Crystal record: Rb4ICl7 (Amm2)

This crystal was derived from RbCl2 (I4/mmm; itself a constructed crystal) by replacing 12.5% of the Cl by I in an ordered pattern.

How was it computed?
HSE06: hybrid DFT (our DFT code), gave the structure
r2SCAN: meta-GGA DFT (our DFT code), relaxed for itself
MACE-MPA-0: machine-learned potential, relaxed for itself

Computing times, on virtual CPUs of a shared AMD EPYC server
Method | k-points | One run
HSE06 (our DFT code) | 4×4×4 | 94 s on 4 CPUs
r2SCAN (our DFT code) | 4×4×4 | 87 s on 1 CPU
r2SCAN+rVV10 (our DFT code) | 4×4×4 | 67 s on 1 CPU
r2SCAN-L (VASP) | 4×4×4 | not given
MACE-MPA-0 | n/a | under 1 s on 1 CPU
One run is the wall time to compute the 12-atom cell from scratch, at fixed geometry with those k-points, plus any analysis of its bands, orbitals and charges, which differs between methods.

An atom moved by 0.9 Å as the cell relaxed, so its bonds may not be those that it was built with. Spin-orbit coupling is left out of the properties listed below, though the crystal holds I. The formation energy's elemental references include the I2 molecule.

Where are the atoms?
data_Rb4ICl7
_symmetry_space_group_name_H-M 'Amm2'
_symmetry_Int_Tables_number 38
_cell_length_a 6.406
_cell_length_b 6.473
_cell_length_c 23.202
_cell_angle_alpha 90
_cell_angle_beta 90
_cell_angle_gamma 90
loop_
_atom_site_label
_atom_site_fract_x
_atom_site_fract_y
_atom_site_fract_z
I1 0 0 0.2971
Cl1 0.5 0 0.8334
Cl2 0.5 0 0.1668
Cl3 0 0 0.6461
Cl4 0 0 0.4428
Cl5 0.5 0 0.9637
Cl6 0.5 0 0.054
Cl7 0 0 0.5348
Rb1 0 0 0.1343
Rb2 0.5 0 0.6931
Rb3 0.5 0 0.3662
Rb4 0 0 0.8678

What does the calculation predict?
Property | HSE06 | r2SCAN | MACE-MPA-0
Band gap (eV) | 3.16 | 1.95 | n/a
Formation energy (eV/atom) | −1.319 | −1.467 | −1.385
Volume per atom (Å³) | 40.09 | 37.96 | 39.51

In HSE06 the gap is indirect. Local-orbital LDA in the program CP2K disagrees on the volume per atom, giving 33.78 Å³.

What is known of its stability?
At 0 K, PBEsol in our DFT code finds a vibration that is very soft or unstable.